Relaxed structures: P63/mmc Sm(0001) on R3m BaTiO3(11-20)

10 cells of Sm(0001) on 5 of BaTiO3(11-20), with [14-50] along [1-100]; the film is strained by +4.3% and −4.8% in the plane and +0.2% along its normal. The learned potential PET-MAD placed the film on the substrate, for up to three pairs of terminations. DFT then relaxed up to 6 Å on each side of the interface, with the rest of the substrate held and the rest of the film rigid, and the same atoms of each slab alone.

The interface (Ba35O105Sm40Ti35), relaxed in r2SCAN+rVV10:
215
Lattice="-7.9878 5.6645 0 -4.0322 -11.3289 0 0 0 43.2" pbc="T T F"
O -6.059 -7.097 6.723
O -10.045 -1.433 6.723
O -6.043 -1.433 6.723
O -2.042 -1.433 6.723
O -6.028 4.232 6.723
Ba -8.038 -5.687 7.756
Ba -4.036 -5.687 7.756
Ba -8.023 -0.022 7.756
Ba -4.021 -0.022 7.756
Ba -0.019 -0.022 7.756
O -4.073 -8.662 7.899
O -8.06 -2.998 7.899
O -4.058 -2.998 7.899
O -8.044 2.667 7.899
O -4.043 2.667 7.899
Ti -6.029 -8.298 7.979
Ti -10.016 -2.633 7.979
Ti -6.014 -2.633 7.979
Ti -2.012 -2.633 7.979
Ti -5.999 3.031 7.979
O -10.063 -4.42 9.239
O -6.061 -4.42 9.239
O -2.059 -4.42 9.239
O -6.046 1.244 9.239
O -2.044 1.244 9.239
O -6.064 -7.171 9.39
O -10.05 -1.506 9.39
O -6.048 -1.506 9.39
O -2.047 -1.506 9.39
O -6.033 4.158 9.39
O -8.095 -5.716 10.701
O -4.093 -5.716 10.701
Ti -9.962 -5.585 10.697
Ti -5.96 -5.585 10.697
O -8.079 -0.052 10.701
O -4.078 -0.052 10.701
O -0.076 -0.052 10.701
Ti -9.947 0.079 10.697
Ti -5.945 0.079 10.697
Ti -1.944 0.079 10.697
Ba -4.028 -8.506 10.753
Ba -8.014 -2.841 10.753
Ba -4.012 -2.841 10.753
Ba -7.998 2.823 10.753
Ba -3.997 2.823 10.753
O -10.059 -4.327 12.118
O -6.057 -4.327 12.118
O -2.055 -4.327 12.118
O -6.042 1.338 12.118
O -2.04 1.338 12.118
O -6.065 -7.159 12.153
O -10.051 -1.495 12.153
O -6.049 -1.495 12.153
O -2.048 -1.495 12.153
O -6.034 4.17 12.153
O -4.093 -8.558 13.549
Ti -5.987 -8.443 13.549
Ba -8.021 -5.668 13.549
Ba -4.02 -5.668 13.549
O -8.079 -2.893 13.549
O -4.077 -2.893 13.549
Ti -9.973 -2.778 13.549
Ti -5.972 -2.778 13.549
Ti -1.97 -2.778 13.549
Ba -8.006 -0.004 13.549
Ba -4.004 -0.004 13.549
Ba -0.003 -0.004 13.549
O -8.064 2.771 13.549
O -4.062 2.771 13.549
Ti -5.956 2.886 13.549
O -6.065 -7.159 14.945
O -10.051 -1.495 14.945
O -6.049 -1.495 14.945
O -2.048 -1.495 14.945
O -6.034 4.17 14.945
O -10.059 -4.327 14.98
O -6.057 -4.327 14.98
O -2.055 -4.327 14.98
O -6.042 1.338 14.98
O -2.04 1.338 14.98
Ba -4.027 -8.5 16.376
O -8.087 -5.725 16.376
O -4.085 -5.725 16.376
Ti -9.981 -5.61 16.376
Ti -5.979 -5.61 16.376
Ba -8.013 -2.836 16.376
Ba -4.012 -2.836 16.376
O -8.071 -0.061 16.376
O -4.07 -0.061 16.376
O -0.068 -0.061 16.376
Ti -9.966 0.054 16.376
Ti -5.964 0.054 16.376
Ti -1.962 0.054 16.376
Ba -7.998 2.829 16.376
Ba -3.997 2.829 16.376
O -6.065 -7.159 17.807
O -10.059 -4.327 17.772
O -6.057 -4.327 17.772
O -2.055 -4.327 17.772
O -10.051 -1.495 17.807
O -6.049 -1.495 17.807
O -2.048 -1.495 17.807
O -6.042 1.338 17.772
O -2.04 1.338 17.772
O -6.034 4.17 17.807
O -4.093 -8.558 19.203
Ti -5.987 -8.443 19.203
Ba -8.021 -5.668 19.203
Ba -4.02 -5.668 19.203
O -8.079 -2.893 19.203
O -4.077 -2.893 19.203
Ti -9.973 -2.778 19.203
Ti -5.972 -2.778 19.203
Ti -1.97 -2.778 19.203
Ba -8.006 -0.004 19.203
Ba -4.004 -0.004 19.203
Ba -0.003 -0.004 19.203
O -8.064 2.771 19.203
O -4.062 2.771 19.203
Ti -5.956 2.886 19.203
O -2.028 -1.458 20.643
O -10.027 -1.448 20.645
O -6.014 4.212 20.647
O -6.045 -7.128 20.651
O -10.044 -4.277 20.687
O -6.043 -4.294 20.686
O -2.04 -4.282 20.689
O -6.031 -1.458 20.659
O -6.027 1.374 20.7
O -2.031 1.379 20.677
Ba -4.039 -8.521 21.985
Ti -10.042 -5.654 21.983
Ti -6.045 -5.68 21.973
Ti -2.041 -5.66 21.977
Ba -8.027 -2.855 21.988
Ba -4.031 -2.86 21.986
Ti -6.024 -0.003 21.994
Ti -2.02 -0.006 21.96
Ba -8.007 2.807 21.99
Ba -4.015 2.806 21.987
O -8.04 -5.714 22.073
O -4.036 -5.715 22.073
O -4.029 -0.053 22.077
O -8.02 -0.045 22.086
O -0.024 -0.039 22.07
O -6.035 -4.318 23.527
O -10.03 -1.452 23.523
O -2.013 -1.447 23.527
O -2.021 1.354 23.523
O -6.03 4.224 23.531
O -6.048 -7.134 23.569
O -10.034 -4.288 23.559
O -2.037 -4.285 23.56
O -6.019 -1.48 23.595
O -6.011 1.378 23.581
Ti -6.04 -8.587 24.77
Ba -8.047 -5.707 24.793
Ba -4.04 -5.717 24.789
Ti -6.033 -2.945 24.781
Ti -10.031 -2.816 24.779
Ti -2.029 -2.831 24.771
Ba -8.024 -0.031 24.795
Ba -4.005 -0.045 24.78
Ba -0.026 -0.032 24.794
Ti -6.008 2.852 24.784
O -4.045 -8.548 24.988
O -8.031 -2.895 25.014
O -4.027 -2.899 25.018
O -8.016 2.774 25.014
O -4.022 2.798 25.013
O -6.064 -9.728 26.463
O -6.026 -4.087 26.5
O -10.02 -1.698 26.474
O -2.045 -1.696 26.474
O -6.024 4.004 26.491
Sm -4.066 -8.57 27.353
Sm -7.983 -2.919 27.364
Sm -4.033 -2.938 27.35
Sm -4.041 2.818 27.364
Sm -8.013 2.943 27.358
Sm -2.177 -0.026 28.048
Sm -9.963 -0.154 28.114
Sm -5.991 -5.747 28.172
Sm -9.992 -5.647 28.16
Sm -6.018 -0.049 28.323
Sm -5.921 -8.08 30.848
Sm -10.367 -3.279 30.832
Sm -3.925 -2.297 30.832
Sm -8.335 2.162 30.838
Sm -7.651 -1.193 30.919
Sm -4.501 1.052 30.944
Sm -9.437 -7.02 30.981
Sm -3.344 -5.598 31.045
Sm -6.9 -4.423 30.96
Sm -0.695 -0.053 30.984
Sm -4.411 -9.477 33.839
Sm -8.009 -8.344 33.839
Sm -5.202 -6.078 33.839
Sm -8.8 -4.946 33.839
Sm -2.395 -3.813 33.839
Sm -5.993 -2.68 33.839
Sm -9.592 -1.547 33.839
Sm -3.186 -0.414 33.839
Sm -6.784 0.719 33.839
Sm -7.575 4.118 33.839
Sm -3.667 -7.479 36.629
Sm -7.265 -6.346 36.629
Sm -10.864 -5.214 36.629
Sm -4.458 -4.081 36.629
Sm -8.056 -2.948 36.629
Sm -1.651 -1.815 36.629
Sm -5.249 -0.682 36.629
Sm -8.847 0.451 36.629
Sm -2.442 1.584 36.629
Sm -6.04 2.717 36.629

The strained slab of P63/mmc Sm(0001) alone (Sm40), relaxed in r2SCAN+rVV10:
40
Lattice="-7.9878 5.6645 0 -4.0322 -11.3289 0 0 0 21.6" pbc="T T F"
Sm -4.36 -9.346 6.486
Sm -7.958 -8.213 6.49
Sm -5.15 -5.948 6.491
Sm -8.75 -4.814 6.493
Sm -2.344 -3.68 6.494
Sm -5.942 -2.548 6.486
Sm -9.542 -1.417 6.483
Sm -3.138 -0.282 6.489
Sm -6.736 0.851 6.492
Sm -7.524 4.249 6.487
Sm -5.92 -7.931 9.283
Sm -9.519 -6.797 9.282
Sm -3.112 -5.665 9.282
Sm -6.712 -4.532 9.281
Sm -10.313 -3.398 9.282
Sm -3.907 -2.266 9.283
Sm -7.504 -1.134 9.281
Sm -1.098 -0.001 9.28
Sm -4.698 1.133 9.284
Sm -8.294 2.267 9.285
Sm -4.373 -9.373 12.25
Sm -7.971 -8.24 12.25
Sm -5.164 -5.975 12.25
Sm -8.762 -4.842 12.25
Sm -2.356 -3.709 12.25
Sm -5.955 -2.576 12.25
Sm -9.553 -1.443 12.25
Sm -3.148 -0.31 12.25
Sm -6.746 0.823 12.25
Sm -7.537 4.221 12.25
Sm -3.628 -7.376 15.041
Sm -7.227 -6.243 15.041
Sm -10.825 -5.11 15.041
Sm -4.42 -3.977 15.041
Sm -8.018 -2.844 15.041
Sm -1.612 -1.711 15.041
Sm -5.211 -0.578 15.041
Sm -8.809 0.555 15.041
Sm -2.403 1.688 15.041
Sm -6.002 2.82 15.041
